Relaxed structures: amorphous SiO2/HfO2 with an oxide layer of 75% Th and 25% Li

Each slab has the added oxide between SiO2 below and HfO2 above. Learned potentials melted, quenched and relaxed it. DFT then relaxed only its middle, for up to 12 steps.

A slab (Hf24Li2O109Si24Th6), relaxed in r2SCAN:
165
Lattice="10.5 0 0 0 10.5 0 0 0 28" pbc="T T F"
O 4.016 4.548 5.001
O 1.372 5.433 5.12
O 9.2 5.596 5.072
O 5.059 8.904 5.081
O 6.581 5.103 5.207
O 3.246 7.139 5.18
O 7.426 7.683 5.246
O 7.062 10.428 5.319
O 5.934 2.507 5.364
O 8.515 2.015 5.467
O 2.529 9.743 5.459
O 0.161 3.307 5.64
Si 2.9 5.617 5.588
Si 5.436 4.038 5.672
Si 7.759 6.128 5.655
Si 6.535 8.962 5.747
O 0.315 0.647 5.77
Si 0.003 4.905 5.793
Si 3.629 8.592 5.752
Si 7.073 1.446 5.898
Si 9.963 1.967 6.17
Si 1.467 10.311 6.543
O 2.956 5.472 7.213
O 5.168 4.098 7.287
O 7.894 6.068 7.266
O 0.84 8.974 7.262
O 10.377 5.223 7.392
O 3.792 8.636 7.388
O 6.391 8.9 7.386
O 7.075 1.338 7.516
O 2.117 0.875 7.617
O 5.305 6.587 7.747
O 9.82 1.981 7.79
Si 4.356 5.309 8.011
O 4.625 1.343 8.096
Si 5.158 8.145 8.129
Si 9.157 5.873 8.245
O 9.132 9.894 8.15
Si 8.888 0.908 8.543
Si 10.332 8.796 8.551
O 9.678 7.34 8.679
Si 3.152 1.178 8.803
Si 6.03 1.664 8.847
O 6.544 3.109 9.336
O 8.586 4.985 9.417
O 2.733 2.571 9.45
O 3.909 4.949 9.509
O 4.917 8.407 9.678
O 3.251 0.004 9.871
O 0.49 9.193 9.947
O 6.319 0.578 10.009
O 8.703 1.165 10.079
Si 7.305 4.316 10.19
Si 2.859 3.953 10.283
O 1.444 4.595 10.556
Si 3.884 9.235 10.653
O 6.254 5.303 10.813
Si 7.575 0.424 11.124
O 2.639 8.295 11.096
O 8.279 3.612 11.28
Si 1.046 8.606 11.414
O 8.051 9.526 11.638
O 3.667 3.604 11.69
O 0.227 7.261 11.829
O 4.771 9.708 11.882
Th 10.49 4.94 12.293
O 7.346 1.48 12.364
O 0.785 9.655 12.597
Si 7.868 2.986 12.723
Th 5.056 5.5 12.805
Si 3.056 2.893 13.121
O 8.638 6.038 13.116
O 5.706 7.556 13.066
O 3.243 1.327 13.18
O 1.619 3.578 13.328
Si 5.099 9.035 13.345
O 6.607 3.786 13.36
O 9.218 3.27 13.518
Th 8.993 8.226 13.524
O 3.131 6.039 13.688
O 6.207 10 14.035
O 3.759 9.042 14.225
O 3.997 3.628 14.268
O 0.263 5.318 14.57
Th 1.944 10.235 14.675
Th 5.59 1.621 14.827
Hf 2.148 5.008 15.05
O 0.2 8.389 15.054
Th 8.373 4.875 15.223
O 7.778 7.6 15.213
O 0.804 1.49 15.408
O 7.491 2.566 15.491
Li 6.543 9.274 15.682
O 3.706 1.152 15.873
O 6.614 5.471 16.614
O 1.999 6.272 16.614
O 6.361 0.473 16.712
O 2.221 3.694 16.843
O 9.344 6.194 16.917
O 2.061 9.084 16.872
O 9.271 3.637 17.041
Hf 0.482 7.712 17.009
Hf 0.443 2.353 17.105
O 5.813 8.38 17.139
O 5.54 3.012 17.239
O 9.136 8.714 17.208
Hf 7.534 7.344 17.327
Hf 7.572 2.083 17.499
Li 4.099 7.562 17.464
O 9.451 1.093 17.584
Hf 3.67 2.214 17.592
O 1.798 1.279 18.119
O 4.133 5.889 18.311
Hf 5.813 4.761 18.458
Hf 2.283 5.074 18.537
Hf 5.788 9.894 18.529
O 4.186 0.652 18.668
Hf 9.393 4.99 18.653
Hf 2.415 9.934 18.664
Hf 9.084 9.984 18.712
O 0.58 6.227 18.752
O 7.526 5.991 18.879
O 7.385 0.672 18.976
O 7.524 3.456 19.025
O 0.523 3.611 18.997
O 0.514 9.02 18.998
O 3.835 3.552 19.117
O 3.987 8.705 19.085
O 7.49 8.663 19.099
O 2.252 4.678 20.73
O 5.754 4.679 20.729
O 9.252 4.678 20.729
O 2.251 9.93 20.742
O 5.754 9.929 20.739
O 9.251 9.93 20.744
O 2.253 2.149 20.929
O 5.75 2.15 20.93
O 9.251 2.151 20.93
O 2.252 7.404 20.934
O 5.751 7.403 20.933
O 9.252 7.403 20.934
Hf 0.502 3.264 21.211
Hf 4.001 3.263 21.213
Hf 7.5 3.265 21.211
Hf 0.502 8.518 21.226
Hf 4.003 8.516 21.224
Hf 7.502 8.517 21.225
Hf 2.252 0.681 22.324
Hf 5.751 0.678 22.323
Hf 9.25 0.682 22.325
Hf 2.251 5.926 22.316
Hf 5.751 5.926 22.316
Hf 9.251 5.925 22.316
O 0.502 1.826 22.741
O 4 1.824 22.744
O 7.499 1.826 22.742
O 0.501 4.63 22.686
O 4.003 4.63 22.686
O 7.504 4.631 22.686
O 0.502 7.07 22.745
O 4 7.07 22.746
O 7.499 7.071 22.744
O 0.503 9.884 22.701
O 4.006 9.882 22.698
O 7.5 9.883 22.7

A slab (Hf24Li2O109Si24Th6), relaxed in r2SCAN:
165
Lattice="10.5 0 0 0 10.5 0 0 0 30" pbc="T T F"
O 6.726 3.791 5.49
O 4.233 2.712 5.56
O 1.91 1.123 5.949
O 9.252 4.657 5.986
Si 5.255 3.833 6.175
O 4.84 5.424 6.154
O 0.233 6.815 6.303
O 0.331 9.541 6.325
Si 3.357 1.663 6.476
Si 7.985 3.82 6.518
O 4.16 0.255 6.704
O 8.288 2.269 6.837
O 8.543 8.26 6.779
Si 10.364 5.351 6.941
Si 10.164 8.204 6.938
Si 1.011 0.326 7.051
O 1.026 4.237 7.084
O 6.202 9.382 7.178
O 4.175 7.852 7.31
Si 4.406 6.244 7.52
Si 4.647 9.438 7.557
O 10.489 1.35 7.756
O 2.946 2.609 7.757
O 5.408 3.419 7.772
Si 7.622 9.087 7.832
O 7.623 4.59 7.908
O 3.037 5.492 7.91
Si 8.918 1.454 8.075
Si 2.288 4.052 8.085
O 8.337 10.475 8.168
O 1.908 10.267 8.275
O 9.9 5.67 8.474
O 10.433 8.205 8.552
O 5.475 5.844 8.728
Si 6.268 4.406 8.761
O 4.267 9.809 9.098
O 7.386 8.302 9.217
O 8.599 2.178 9.472
Si 10.288 6.881 9.48
O 1.834 3.957 9.656
Si 2.844 10.285 9.672
O 1.244 6.541 10.086
O 6.173 1.309 10.212
O 6.558 3.823 10.199
Si 7.35 2.393 10.504
O 3.433 1.079 10.558
Si 7.549 7.552 10.634
O 9.179 7.06 10.679
Si 1.812 5.184 10.797
O 2.204 9.352 10.813
O 6.605 6.34 10.973
Li 2.993 2.929 11.196
Si 4.949 1.262 11.32
O 3.334 5.127 11.302
O 7.397 8.656 11.784
O 7.695 2.558 12.031
O 4.711 2.685 12.022
O 0.747 4.827 11.958
O 0.1 9.896 12.153
O 5.457 0.038 12.283
Si 1.571 9.169 12.309
Th 5.349 5.081 12.356
O 1.409 7.59 12.649
Si 6.782 9.73 12.814
O 8.105 0.164 13.041
O 8.145 5.047 12.977
O 4.664 6.943 13.12
Si 9.716 0.318 13.153
O 10.072 1.865 13.193
Th 10.047 6.207 13.182
O 2.413 9.681 13.615
Hf 8.595 3.229 13.702
O 6.426 9.039 14.208
O 3.629 4.829 14.397
Th 3.059 7.165 14.519
O 10.101 10.118 14.623
O 9.991 4.367 14.667
O 0.82 6.527 15.049
O 2.761 2.258 15.131
O 7.282 3.569 15.262
O 8.649 1.535 15.618
Si 3.165 3.779 15.567
Th 2.196 0.161 15.784
Si 9.254 0.041 15.955
O 4.958 0.113 16.144
O 5.135 7.301 16.174
Hf 6.178 9.051 16.152
Hf 0.105 5.155 16.428
O 2.791 8.598 16.369
Si 7.936 2.75 16.491
O 4.504 3.601 16.518
O 2.025 4.52 16.48
O 8.1 9.577 16.463
Li 5.632 5.196 16.668
O 10.457 0.17 17.024
O 9.404 6.625 17.099
O 9.176 3.554 17.207
Hf 4.844 1.788 17.254
O 6.872 2.169 17.538
O 2.933 1.182 17.676
Th 4.173 7.535 18.323
O 6.023 8.794 18.358
O 5.434 5.627 18.511
O 0.227 5.119 18.723
O 0.55 8.628 18.732
O 0.604 1.801 18.97
Hf 9.611 7.137 18.976
Hf 10.036 0.005 19.061
O 4.938 1.674 19.22
Hf 9.657 3.217 19.245
O 8.668 9.045 19.502
O 8.603 1.367 19.571
O 3.234 9.479 19.642
O 7.813 3.785 19.802
O 2.668 6.758 19.805
O 2.806 3.658 19.942
O 7.904 6.683 19.898
Th 2.669 1.497 19.963
Hf 6.679 1.927 20.23
Hf 6.434 5.287 20.172
Hf 6.848 8.673 20.238
Hf 1.587 5.101 20.315
Hf 1.7 8.532 20.376
O 0.666 10.357 20.74
O 0.288 6.928 20.786
O 5.515 7.143 20.752
O 6.124 10.488 20.796
O 5.586 3.528 20.887
O 0.175 3.682 20.877
O 1.628 1.754 22.443
O 6.878 1.756 22.442
O 1.626 5.244 22.444
O 6.877 5.246 22.444
O 1.624 8.745 22.44
O 6.874 8.75 22.439
O 4.351 1.746 22.643
O 9.599 1.748 22.637
O 4.348 5.244 22.643
O 9.598 5.247 22.64
O 4.346 8.742 22.637
O 9.597 8.748 22.631
Hf 0.215 3.497 22.927
Hf 5.465 3.496 22.93
Hf 0.211 6.997 22.923
Hf 5.46 6.994 22.926
Hf 0.212 10.498 22.922
Hf 5.46 10.494 22.924
Hf 2.876 1.744 24.03
Hf 8.126 1.746 24.026
Hf 2.875 5.242 24.032
Hf 8.126 5.247 24.029
Hf 2.873 8.74 24.027
Hf 8.125 8.746 24.022
O 6.829 0 24.396
O 1.581 3.497 24.405
O 6.832 3.499 24.406
O 9.274 3.495 24.45
O 1.578 6.994 24.399
O 6.83 7.001 24.397
O 9.271 7 24.448
O 1.578 10.498 24.396
O 4.018 10.489 24.45
O 9.27 10.494 24.448
O 4.024 3.492 24.456
O 4.019 6.994 24.454

A slab (Hf24Li2O109Si24Th6), relaxed in r2SCAN:
165
Lattice="10.5 0 0 0 10.5 0 0 0 30" pbc="T T F"
O 2.177 1.953 5.435
O 4.917 3.121 5.697
O 10.025 1.533 5.853
O 7.594 2.522 5.949
O 1.139 9.95 5.955
O 7.888 10.375 6.082
Si 1.027 1.058 6.213
Si 3.613 2.255 6.208
O 4.228 0.771 6.382
Si 8.544 1.323 6.498
Si 6.32 3.353 6.534
O 6.665 4.953 6.541
O 7.317 7.693 6.479
O 0.892 7.412 6.694
O 9.104 5.886 6.815
O 3.289 8.769 6.833
O 0.946 4.78 7.036
Si 1.653 8.799 7.002
Si 7.544 6.204 7.122
Si 7.343 9.203 7.082
Si 0.102 6.146 7.343
Si 4.272 9.977 7.351
O 3.107 3.1 7.508
O 5.803 9.532 7.474
O 1.308 1.248 7.819
O 6.145 2.661 8.012
Si 2.081 4.221 8.043
O 8.712 1.345 8.142
O 3.034 5.487 8.399
O 8.376 9.32 8.362
O 1.35 9.315 8.544
O 3.615 0.023 8.736
O 7.179 6.339 8.7
Si 2.012 0.276 8.93
O 10.498 6.438 8.923
Si 8.544 0.18 9.266
O 1.251 3.996 9.447
Si 5.538 3.099 9.527
Si 3.605 5.487 9.895
O 4.067 3.881 9.98
O 6.588 4.194 10.06
Si 0.687 5.475 10.079
Si 6.533 5.821 10.069
O 4.947 6.311 10.174
O 9.838 10.388 10.17
O 7.328 0.481 10.266
O 1.777 0.877 10.389
O 5.236 1.84 10.47
O 2.231 5.873 10.768
O 9.931 5.052 10.959
Si 6.128 0.718 11.293
O 7.346 6.357 11.299
O 5.27 9.86 11.462
O 2.594 9.11 11.57
Hf 0.544 9.816 11.661
Th 2.52 2.658 11.818
O 0.415 7.88 11.942
O 9.38 2.661 12.229
Si 3.873 9.754 12.312
Si 9.9 4.201 12.359
O 3.54 0.832 12.685
O 6.492 1.416 12.711
O 0.953 4.165 12.761
Si 7.805 6.334 12.842
O 1.022 1.305 12.932
O 9.467 10.478 12.915
O 8.745 4.998 13.199
O 8.443 7.709 13.2
Si 9.913 1.502 13.279
O 3.628 3.795 13.339
Th 1.914 7.291 13.466
O 6.487 5.971 13.748
O 3.968 8.913 13.691
O 1.15 9.31 14.129
Si 6.456 1.136 14.332
Li 7.355 4.111 14.505
O 7.155 10.209 14.606
O 9.624 1.927 14.773
Si 3.197 4.044 14.893
O 0.221 6.856 14.873
Th 9.303 8.868 14.872
Th 2.591 0.466 14.979
O 4.98 0.948 15.029
O 2.465 5.481 15.144
O 7.048 2.406 15.186
Si 6.357 6.415 15.329
O 2.239 2.791 15.36
O 4.826 6.78 15.697
O 7.257 7.738 15.658
O 4.46 3.992 15.933
O 7.027 5.176 16.102
Th 5.573 9.265 16.159
O 3.428 9.413 16.262
O 9.129 10.349 16.569
Hf 8.779 1.888 16.651
O 1.072 0.732 16.774
Th 0.487 5.832 16.914
Li 2.026 8.601 16.988
O 6.787 0.784 17.143
Hf 5.514 2.497 17.134
O 10.323 3.303 17.131
O 0.023 8.269 17.133
O 3.724 1.506 17.342
Hf 3.987 5.648 17.445
Hf 1.699 2.578 17.47
O 7.54 3.163 17.718
O 2.295 4.467 17.697
O 2.392 7.007 17.762
O 8.944 6.106 17.964
O 5.702 6.811 18.009
Hf 7.155 5.074 18.142
Hf 0.019 10.043 18.134
O 5.258 4.234 18.267
O 5.374 9.613 18.512
O 2.017 9.609 18.627
O 9.053 1.004 18.752
Hf 3.629 0.272 19.099
Hf 7.147 0.267 19.085
O 5.541 1.662 19.243
O 2.065 1.802 19.278
O 7.535 8.772 19.522
Hf 9.113 7.351 19.616
Hf 2.051 7.747 19.69
Hf 5.479 7.781 19.723
O 0.408 6.218 19.807
O 3.821 6.232 19.792
O 10.491 8.789 19.79
O 7.289 6.127 19.938
O 3.763 8.8 20.163
O 7.339 3.51 20.705
O 0.269 3.577 20.725
O 3.797 3.492 20.844
O 3.79 0.944 21.009
O 7.37 0.975 21.005
O 0.233 1.116 21.113
Hf 1.977 2.514 21.225
Hf 5.54 2.55 21.194
Hf 9.12 2.49 21.277
O 2.044 6.939 21.621
O 5.546 6.938 21.616
O 9.058 6.935 21.62
Hf 0.316 5.402 21.82
Hf 3.816 5.405 21.818
Hf 7.321 5.403 21.818
O 2.065 4.416 22.317
O 5.566 4.419 22.315
O 9.065 4.412 22.325
O 2.049 9.51 22.298
O 5.554 9.511 22.286
O 9.049 9.506 22.301
Hf 0.295 0.108 22.845
Hf 3.796 0.111 22.835
Hf 7.297 0.11 22.846
O 2.055 1.446 23
O 5.553 1.446 23.002
O 9.056 1.442 23.018
Hf 2.052 7.842 23.427
Hf 5.553 7.847 23.421
Hf 9.055 7.838 23.428
O 0.306 6.587 23.565
O 3.805 6.591 23.559
O 7.306 6.593 23.556
O 0.301 9.028 24.146
O 3.808 9.033 24.138
O 7.295 9.031 24.147

A slab (Hf24Li2O109Si24Th6), relaxed in r2SCAN:
165
Lattice="10.5 0 0 0 10.5 0 0 0 29" pbc="T T F"
O 4.544 0.043 5.341
O 7.251 0.693 5.257
O 0.292 7.362 5.288
O 1.915 9.595 5.413
O 9.718 9.804 5.373
O 3.735 7.748 5.482
O 5.562 2.706 5.731
O 0.119 4.393 5.706
Si 5.759 1.071 5.894
Si 0.486 8.895 5.858
Si 3.477 9.357 5.863
Si 8.717 0.44 5.989
O 9.642 1.796 5.988
O 4.323 5.068 5.988
Si 0.344 5.976 6.185
Si 3.5 6.407 6.444
Si 5.507 4.121 6.603
Si 10.071 3.192 6.7
O 6.832 5.11 6.735
O 1.92 6.02 6.662
O 9.479 6.137 7.114
O 5.866 0.78 7.491
O 8.721 3.647 7.465
O 0.529 8.757 7.492
O 3.595 9.379 7.492
O 8.28 10.356 7.461
Si 8.234 5.179 7.602
O 0.654 3.058 7.916
O 4.152 6.838 7.871
O 6.113 8.684 7.877
O 5.189 3.599 8.111
Si 6.819 10.139 8.144
Si 4.563 8.34 8.296
O 0.574 0.648 8.488
Si 0.458 9.596 8.864
O 7.916 5.774 9.05
Si 0.143 2.054 9.117
O 9.074 1.7 9.462
Si 5.38 3.256 9.707
O 1.681 9.015 9.732
O 7.14 10.29 9.728
O 4.325 8.618 9.855
O 9.665 9.608 9.894
O 5.352 1.72 10.161
Si 8.626 0.336 10.251
O 6.776 3.87 10.311
O 1.208 5.327 10.297
O 0.728 2.65 10.492
Si 7.868 5.034 10.475
Li 2.857 5.866 10.61
O 4.267 4.062 10.65
Si 2.936 8.811 10.717
O 9.262 4.371 10.853
Si 0.38 4.198 10.968
O 3.171 10.207 11.535
O 7.566 6.188 11.598
O 2.768 7.564 11.681
O 8.279 0.695 11.776
Th 5.947 0.619 12.056
Si 4.509 3.933 12.288
O 0.523 4.088 12.617
O 5.455 7.699 12.65
O 5.066 2.514 12.785
O 5.518 5.092 12.77
Si 6.411 6.435 12.773
O 3.132 4.472 12.936
O 2.158 1.67 12.981
Si 2.772 0.224 13.06
O 8.37 8.707 13.373
Si 1.68 4.669 13.607
Th 9.539 6.855 13.608
O 4.226 10.372 13.732
O 1.441 6.246 13.784
O 1.671 9.761 13.8
Th 0.061 1.801 13.861
Th 3.492 7.605 13.991
O 8.903 3.111 14.213
O 7.264 6.392 14.154
O 6.763 0.174 14.329
Si 8.037 9.627 14.69
O 1.596 3.723 14.866
O 9.415 10.484 14.931
O 9.636 5.384 15.292
O 10.239 7.965 15.292
O 5.03 8.467 15.42
Si 8.795 4.039 15.52
O 3.861 6.009 15.64
Hf 5.125 10.488 15.74
Hf 0.814 9.526 15.767
O 0.744 1.336 15.928
O 3.611 1.321 15.882
O 7.23 4.227 15.885
O 2.473 8.388 15.97
O 7.548 8.822 16.007
Th 3.472 3.498 16.285
Th 6.321 6.737 16.359
Li 10.015 6.674 16.726
O 5.915 1.618 16.907
O 9.22 3.164 16.878
O 5.396 4.506 17.369
Hf 2.788 6.983 17.428
Hf 7.151 2.938 17.522
O 2.071 5.037 17.485
O 8.222 6.262 17.505
O 0.78 10.123 17.707
Hf 10.304 1.483 17.784
O 4.839 9.982 17.758
O 0.878 7.454 17.897
O 8.319 1.072 18.061
O 4.764 7.044 18.156
O 3.634 2.972 18.569
O 0.743 2.794 18.826
Hf 4.787 1.309 18.87
O 2.863 8.228 19.207
O 6.918 8.277 19.165
O 6.165 2.889 19.288
Hf 1.262 4.563 19.321
Hf 4.917 4.595 19.299
Hf 0.933 8.95 19.305
Hf 8.176 9.947 19.346
Hf 8.298 6.665 19.361
O 9.483 8.316 19.396
Hf 4.809 8.813 19.366
O 10.086 0.242 19.806
O 3.414 0.252 19.833
O 10.072 5.563 19.793
O 6.333 0.202 19.857
O 3.077 5.398 19.861
O 6.586 5.628 19.866
O 1.307 4.224 21.477
O 4.806 4.222 21.475
O 8.303 4.224 21.478
O 1.308 9.474 21.474
O 4.805 9.471 21.476
O 8.304 9.474 21.473
O 1.307 1.5 21.67
O 4.805 1.498 21.67
O 8.305 1.5 21.669
O 1.305 6.749 21.668
O 4.805 6.746 21.67
O 8.305 6.748 21.669
Hf 3.055 0.383 21.961
Hf 6.555 0.383 21.96
Hf 10.055 0.386 21.957
Hf 3.054 5.633 21.958
Hf 6.554 5.633 21.961
Hf 10.054 5.634 21.961
Hf 1.307 2.969 23.061
Hf 4.806 2.968 23.059
Hf 8.306 2.969 23.06
Hf 1.306 8.219 23.057
Hf 4.806 8.217 23.059
Hf 8.306 8.219 23.057
O 3.056 4.26 23.432
O 6.553 4.26 23.433
O 10.055 4.262 23.434
O 3.055 9.51 23.433
O 6.556 9.51 23.432
O 10.055 9.512 23.426
O 3.055 1.819 23.488
O 6.556 1.819 23.486
O 10.055 1.821 23.485
O 3.054 7.069 23.483
O 6.555 7.069 23.486
O 10.055 7.072 23.485

A slab (Hf24Li2O109Si24Th6), relaxed in r2SCAN:
165
Lattice="10.5 0 0 0 10.5 0 0 0 29" pbc="T T F"
O 6.674 5.241 5.325
O 9.338 4.465 5.466
O 5.724 2.921 5.57
O 8.583 6.984 5.555
O 5.652 0.36 5.699
O 0.932 2.723 5.842
O 3.814 4.537 5.78
O 0.122 8.522 5.797
O 7.84 9.416 5.793
O 5.369 8.294 5.945
O 1.144 0.239 6.04
Si 5.435 4.437 6.024
Si 8.158 5.497 5.955
O 3.397 1.702 6.133
O 3.029 6.829 6.162
Si 9.041 8.372 6.211
Si 5.002 1.686 6.316
Si 0.051 3.935 6.42
Si 6.322 9.556 6.359
Si 1.845 1.586 6.542
O 1.177 5.092 6.642
Si 1.333 9.261 6.644
Si 2.759 5.348 6.743
O 2.973 9.179 6.687
Si 4.019 7.942 6.777
O 5.596 4.886 7.586
O 8.157 5.403 7.583
O 9.838 3.473 7.814
O 8.956 8.503 7.833
O 5.412 1.902 7.861
O 6.14 9.698 7.977
O 1.737 1.59 8.162
O 4.577 7.365 8.214
O 0.969 8.95 8.2
O 3.217 5.222 8.326
Si 8.679 4.283 8.633
Si 4.744 5.787 8.639
Si 9.995 9.21 8.846
O 9.903 0.354 8.895
O 7.448 3.324 9.091
Si 6.183 2.285 9.229
Si 0.799 1.137 9.387
Li 7.631 7.733 9.413
Si 5.873 9.962 9.573
O 4.268 10.198 9.849
O 6.656 0.88 9.87
O 9.255 5.107 9.92
O 5.536 5.709 10.015
O 4.974 2.904 10.108
O 0.489 2.47 10.239
O 9.522 8.591 10.28
O 1.697 0.202 10.351
O 6.456 8.731 10.36
O 1.038 6.347 10.555
O 2.6 8.317 10.737
Si 3.023 9.863 10.829
Si 10.235 5.588 11.126
O 3.477 6.062 11.487
Si 1.171 2.933 11.635
Si 4.438 2.858 11.631
O 2.793 3.048 11.611
Si 5.03 5.75 11.564
Si 2.172 6.998 11.556
Si 9.496 8.402 11.937
O 0.369 4.335 11.98
O 9.504 6.727 12.086
Li 6.317 8.326 12.111
O 5.068 4.257 12.238
O 3.272 10.17 12.387
O 5.016 1.691 12.517
O 6.057 6.552 12.464
O 8.083 8.826 12.651
O 0.133 9.207 12.692
O 0.716 1.948 12.824
O 8.274 3.971 12.939
O 1.686 7.057 13.088
Th 1.681 0.014 13.906
Th 6.705 4.916 14.118
Si 7.649 9.426 14.14
O 7.475 0.514 14.203
Th 9.698 3.141 14.303
O 6.107 8.877 14.355
O 4.349 5.927 14.619
Th 5.197 0.986 14.652
O 2.996 1.739 14.781
O 5.171 3.31 14.822
O 0.986 4.493 14.788
Th 0.354 6.748 14.963
O 8.908 5.57 15.201
O 8.727 8.888 15.232
O 10.481 1.036 15.297
Th 3.183 4.04 15.323
O 7.695 3.06 15.369
O 3.579 9.241 15.37
Hf 4.869 7.603 15.465
O 0.999 9.023 15.616
O 6.591 6.589 15.911
O 2.212 6.425 16.3
Hf 9.832 10.099 16.428
O 5.701 1.424 16.904
Hf 7.384 2.634 17.229
Hf 8.052 5.994 17.202
Hf 2.47 9.097 17.23
O 9.726 7.229 17.283
O 8.568 0.884 17.465
O 9.067 4.096 17.536
O 3.916 4.36 17.523
O 4.299 7.735 17.495
O 3.256 0.295 17.622
O 6.605 4.421 17.837
O 0.525 9.628 17.978
Hf 2.75 5.946 18.161
O 1.392 4.611 18.572
O 7.089 7.086 18.579
Hf 4.803 0.713 18.82
O 1.827 7.642 18.783
O 6.444 9.849 18.923
Hf 5.157 4.033 19.147
Hf 10.358 7.901 19.098
O 6.574 2.094 19.181
Hf 10.136 4.135 19.213
Hf 5.493 7.97 19.224
Hf 8.025 0.582 19.381
O 4.044 2.439 19.644
O 4.317 5.938 19.621
O 9.236 2.347 19.724
O 9.483 5.98 19.661
O 4.085 9.438 19.711
O 9.098 9.39 19.73
O 0.104 0.681 21.346
O 5.353 0.672 21.341
O 0.098 4.189 21.343
O 5.347 4.176 21.336
O 5.354 7.671 21.344
O 0.106 7.695 21.353
O 2.823 0.679 21.538
O 8.073 0.679 21.541
O 2.818 4.178 21.529
O 8.07 4.185 21.536
O 2.824 7.681 21.541
O 8.076 7.684 21.548
Hf 3.934 2.429 21.818
Hf 9.183 2.434 21.823
Hf 3.938 5.928 21.819
Hf 9.188 5.934 21.832
Hf 3.939 9.429 21.825
Hf 9.192 9.434 21.837
Hf 1.35 0.682 22.93
Hf 6.599 0.677 22.929
Hf 1.35 4.182 22.926
Hf 6.596 4.178 22.924
Hf 1.356 7.684 22.936
Hf 6.601 7.676 22.932
O 0.05 2.441 23.297
O 2.494 2.433 23.348
O 5.299 2.429 23.295
O 7.741 2.43 23.348
O 0.057 5.938 23.306
O 2.5 5.928 23.347
O 5.303 5.921 23.298
O 0.055 9.442 23.317
O 5.304 9.425 23.302
O 7.746 5.927 23.357
O 2.499 9.434 23.353
O 7.745 9.43 23.359

A slab (Hf24Li2O109Si24Th6), relaxed in r2SCAN:
165
Lattice="10.5 0 0 0 10.5 0 0 0 29" pbc="T T F"
O 9.456 5.36 5.106
O 6.75 5.894 5.128
O 4.896 7.964 5.102
O 4.37 0.25 5.402
O 0.571 7.324 5.402
O 1.628 4.806 5.488
O 2.514 9.02 5.504
O 4.18 5.397 5.56
Si 5.356 6.507 5.721
O 3.513 2.834 5.847
Si 0.357 5.767 5.841
Si 4.083 9.208 5.826
O 6.089 2.103 5.869
Si 8.049 5.33 5.933
O 0.042 10.028 5.856
Si 1.043 8.726 6.063
Si 4.574 1.642 6.22
Si 3.06 4.377 6.161
O 7.927 3.803 6.441
O 8.487 1.21 6.638
Si 7.349 2.369 6.85
Si 9.803 0.37 7.06
O 8.207 6.273 7.253
O 5.62 6.753 7.304
O 4.476 9.098 7.407
O 0.142 5.611 7.462
O 1.114 8.47 7.655
O 4.504 1.344 7.825
O 0.369 1.413 7.765
O 2.906 4.525 7.784
Si 4.758 7.742 8.241
O 9.441 9.755 8.189
O 6.78 2.412 8.386
Si 9.351 6.058 8.367
O 3.315 7.041 8.407
Si 0.017 8.71 8.813
Si 5.561 1.551 9.012
Si 3.104 5.558 9.027
O 9.74 7.377 9.256
Si 0.592 1.093 9.387
O 9.166 4.766 9.393
O 6.171 0.143 9.507
O 5.383 8.155 9.665
O 0.661 9.915 9.831
O 4.41 5.216 9.931
O 2.025 1.58 9.952
O 9.894 2.049 9.982
O 1.786 5.69 9.966
O 4.629 2.13 10.203
Si 5.358 9.581 10.428
Si 9.54 3.579 10.47
O 3.808 10.153 10.609
Si 3.398 1.258 10.815
O 0.436 3.933 11.289
Si 1.547 5.204 11.511
O 8.345 3.517 11.566
Si 4.582 5.125 11.583
Li 1.654 9.347 11.556
O 5.683 3.967 11.896
O 6.084 9.494 11.851
O 3.028 4.703 12.002
Li 1.213 2.366 12.196
O 3.054 1.551 12.328
O 5.067 6.474 12.291
O 8.53 10.326 12.34
O 6.639 1.597 12.423
Si 6.972 3.19 12.494
O 0.713 6.141 12.478
O 0.294 8.947 12.705
Si 6.992 0.04 12.768
O 0.287 1.118 13.071
Si 9.944 10.283 13.184
O 1.369 3.476 13.89
O 7.408 3.727 13.944
Th 9.989 4.573 13.917
O 6.56 10.049 14.237
O 9.083 6.586 14.35
Th 5.614 7.414 14.311
O 3.637 8.433 14.312
Hf 0.157 7.827 14.469
Th 2.749 1.925 14.615
O 9.505 9.805 14.679
O 4.873 2.469 14.978
O 4.482 5.497 15.012
O 1.212 6.234 15.08
O 1.365 9.511 15.283
Si 2.921 9.152 15.575
Hf 5.928 4.046 15.681
O 6.916 5.947 15.684
O 3.623 0.082 15.923
O 9.546 4.453 16.078
Th 6.125 0.356 16.408
O 9.825 7.933 16.448
O 5.677 8.494 16.378
O 2.454 3.246 16.472
Th 2.789 5.526 16.501
Hf 8.613 6.291 16.626
O 7.124 2.657 16.743
Hf 10.069 10.021 16.707
O 2.85 8.057 16.771
O 8.232 0.054 16.995
O 0.113 1.552 17.005
O 5.104 4.211 17.48
Hf 9.177 2.962 17.6
O 1.188 6.347 18.14
O 4.532 1.595 18.189
O 8.339 4.872 18.181
O 7.525 7.232 18.207
O 4.147 6.59 18.252
O 0.937 9.627 18.257
Th 2.035 2.161 18.388
Hf 5.649 8.067 18.37
O 6.036 9.981 18.606
Hf 2.149 8.145 18.665
Hf 6.241 2.846 18.767
O 0.244 3.596 18.884
O 8.147 2.386 19.115
O 3.819 9.01 19.306
O 2.75 4.226 19.385
Hf 4.532 0.35 19.85
Hf 0.875 5.318 19.82
Hf 7.713 5.887 19.78
O 6.12 4.465 19.938
Hf 4.303 5.421 19.858
O 5.945 6.972 20.247
O 2.751 1.325 20.261
O 9.633 6.361 20.257
O 2.481 6.709 20.33
O 5.92 1.674 20.381
O 0.818 0.271 21.965
O 4.328 0.271 21.966
O 7.819 0.269 21.969
O 0.818 5.521 21.965
O 4.325 5.522 21.967
O 7.819 5.519 21.969
O 0.817 2.795 22.158
O 4.32 2.796 22.16
O 7.817 2.794 22.166
O 0.82 8.046 22.157
O 4.322 8.046 22.161
O 7.82 8.045 22.163
Hf 2.57 1.682 22.449
Hf 2.57 6.932 22.449
Hf 6.069 1.679 22.454
Hf 9.567 1.679 22.452
Hf 6.071 6.929 22.453
Hf 9.569 6.93 22.451
Hf 0.819 4.266 23.547
Hf 4.32 4.266 23.549
Hf 0.821 9.516 23.548
Hf 4.323 9.516 23.55
Hf 7.818 4.265 23.552
Hf 7.821 9.515 23.552
O 2.571 0.308 23.918
O 6.07 0.306 23.928
O 9.57 0.308 23.924
O 2.568 5.558 23.919
O 6.069 5.556 23.926
O 9.568 5.558 23.923
O 2.567 3.118 23.973
O 6.066 3.115 23.98
O 9.57 3.117 23.977
O 2.57 8.368 23.974
O 6.071 8.365 23.979
O 9.572 8.367 23.975
